Relaxed surfaces of ZnInSnScO6 (R3)

Miller indices refer to the conventional cell with roughly a = 5.3 Å, c = 14.3 Å. A slab's termination, or an adsorbate's site, needn't be the most stable one. Unless it was free, the lattice is the bulk crystal's, which may come from another functional.

A (01-12) slab (3 In, 18 O, 3 Sc, 3 Sn and 3 Zn atoms), relaxed in r2SCAN with the first 10 atoms held:
30
Lattice="5.3385 0 0 0 5.6771 0 0 0 25.04" pbc="T T F"
O 0.714 5.608 11.333
O 1.903 2.774 11.379
In 2.669 0.63 11.667
Zn 0 3.443 11.651
O 4.27 1.989 12.592
O 3.732 4.769 12.63
Sc 0 0.379 13.34
Sn 2.669 3.17 13.309
O 1.835 1.269 13.707
O 0.892 4.097 13.669
O 3.369 2.272 7.538
O 4.551 5.166 7.544
In 5.19 3.177 7.811
Zn 2.828 0.383 7.894
O 1.633 4.551 8.622
O 1.018 1.65 8.687
Sn 0.02 0.003 9.381
Sc 2.664 2.904 9.374
O 3.585 0.93 9.853
O 4.5 3.784 9.885
O 4.52 0.308 15.229
O 3.409 3.125 15.239
Zn 2.592 0.818 15.481
In 0.069 3.78 15.58
O 1.11 2.23 16.615
O 1.578 5.158 16.583
Sn 5.229 0.658 17.1
Sc 2.848 3.408 17.176
O 4.478 4.515 17.54
O 3.714 1.723 17.734

A (0001) slab (3 In, 18 O, 3 Sc, 3 Sn and 3 Zn atoms), relaxed in r2SCAN with the first 10 atoms held:
30
Lattice="5.3385 0 0 -2.6693 4.6233 0 0 0 28.5055" pbc="T T F"
Sc 0 3.082 12.218
O -0.766 1.406 13.164
O 1.835 3.257 13.164
O -1.069 4.584 13.164
Zn 2.669 1.541 13.874
Sn 0 0 14.545
O 3.561 0.201 15.519
O 1.063 1.439 15.519
O 3.384 2.984 15.519
In 0 3.082 16.288
Sc 0 0 7.981
O 1.864 0.091 8.391
O 4.327 1.569 8.391
O 1.816 2.963 8.391
Zn 0 3.082 9.244
Sn 2.669 1.541 9.644
O 0.902 1.713 10.709
O -1.637 2.985 10.709
O 0.734 4.548 10.709
In 0 0 11.568
Sc 2.669 1.541 16.992
O -0.865 1.705 17.946
O 1.625 3.022 17.946
O -0.76 4.52 17.946
Zn 0 0 18.995
Sn 0 3.082 19.293
O 0.683 1.491 20.309
O -1.72 3.286 20.309
O 1.037 4.47 20.309
In 2.669 1.541 20.436

A (11-20) slab (4 In, 24 O, 4 Sc, 4 Sn and 4 Zn atoms), relaxed in r2SCAN with the first 16 atoms held:
40
Lattice="5.6771 0 0 0.657 7.7652 0 0 0 25.0393" pbc="T T F"
O 5.941 5.837 10.422
Sn 0.002 0.002 11.188
Zn 3.443 2.226 11.188
Sc 0.379 3.915 11.188
In 3.797 6.125 11.188
O 5.608 1.908 11.902
O 4.097 4.245 12.08
O 2.259 7.088 12.251
O 5.156 7.05 12.789
O 1.269 4.282 13.023
O 2.774 1.954 13.091
Sc 2.889 0.032 13.857
In 0.63 2.242 13.857
Sn 3.17 3.884 13.857
Zn 0.933 6.109 13.857
O 3.098 5.79 14.572
O 4.776 0.136 7.674
O 1.286 4.681 7.662
O 2.301 2.001 7.794
In 0.258 1.831 8.261
Zn 0.652 6.282 8.443
Sc 2.994 0.152 8.577
Sn 2.838 3.908 8.582
O 3.44 5.848 9.08
O 4.659 3.144 9.243
O 1.047 0.279 9.491
O 2.026 3.274 10.299
O 3.797 0.447 10.396
O 0.904 0.335 14.655
O 4.793 3.229 14.854
O 1.994 3.144 15.487
O 3.725 0.342 15.83
O 5.896 5.86 15.874
Sn 0.069 0.047 16.468
Zn 3.565 2.324 16.484
Sc 5.88 3.841 16.535
In 3.607 6.077 16.596
O 5.492 1.905 17.15
O 4.084 4.214 17.313
O 2.149 7.084 17.599

A (01-15) slab (5 In, 30 O, 5 Sc, 5 Sn and 5 Zn atoms), relaxed in r2SCAN with the first 18 atoms held:
50
Lattice="5.3385 0 0 2.6693 9.0612 0 0 0 26.8591" pbc="T T F"
In 2.669 4.738 11.453
Sn 2.669 1.2 11.592
O 3.732 2.936 11.664
O 7.241 6.798 12.111
O 0.892 1.883 12.315
Zn 5.339 7.287 12.644
Sc 5.339 3.794 12.857
O 4.27 5.57 12.871
O 3.384 0.318 13.284
O 1.835 4.441 13.57
In 5.339 0.806 13.885
Sn 2.669 6.329 14.025
O 3.732 8.065 14.097
O 4.572 2.867 14.544
O 6.231 7.013 14.748
Zn 2.669 3.355 15.076
O 1.6 1.638 15.304
Sc 5.339 8.924 15.289
O 2.931 1.1 7.285
O 1.63 4.627 7.917
Sc 2.667 2.754 8.144
Zn 2.53 6.301 8.099
O 3.346 7.963 8.441
O 4.505 3.33 8.732
In 5.239 8.797 8.726
O 6.216 6.932 9.137
Sn 5.379 5.075 9.193
O 1.834 1.77 9.738
O 3.576 5.771 9.886
Zn 5.284 2.153 10.201
O 4.207 0.47 10.351
Sc 2.696 7.833 10.422
O 6.066 4.279 10.884
O 4.464 8.41 11.186
O 3.339 5.422 15.737
O 4.494 0.474 15.964
In 5.299 5.83 16.226
Sn 5.324 2.384 16.488
O 6.41 4.128 16.618
O 4.672 7.99 16.958
O 3.552 2.969 17.242
Zn 2.799 8.551 17.365
Sc 2.729 4.867 17.969
O 7.236 6.944 18.035
O 0.626 1.298 18.077
O 4.627 5.751 18.428
Sn 5.465 7.486 18.752
In 2.454 1.93 18.861
O 2.256 3.822 19.473
O 2.974 0.092 19.682
